Relaxed surfaces of Pt3Ni2Au2 (I4/mmm)

Miller indices refer to the conventional cell with roughly a = 2.8 Å, c = 26.7 Å. A slab's termination, or an adsorbate's site, needn't be the most stable one. Unless it was free, the lattice is the bulk crystal's, which may come from another functional.

A (001) slab (4 Au, 4 Ni and 6 Pt atoms), relaxed in r2SCAN:
14
Lattice="2.7779 0 0 0 2.7779 0 0 0 38.6427" pbc="T T F"
Au 0 0 7.122
Pt 1.389 1.389 9.245
Ni 0 0 10.918
Pt 1.389 1.389 12.658
Ni 0 0 14.4
Pt 1.389 1.389 16.075
Au 0 0 18.211
Au 1.389 1.389 20.432
Pt 0 0 22.567
Ni 1.389 1.389 24.243
Pt 0 0 25.985
Ni 1.389 1.389 27.725
Pt 0 0 29.398
Au 1.389 1.389 31.521
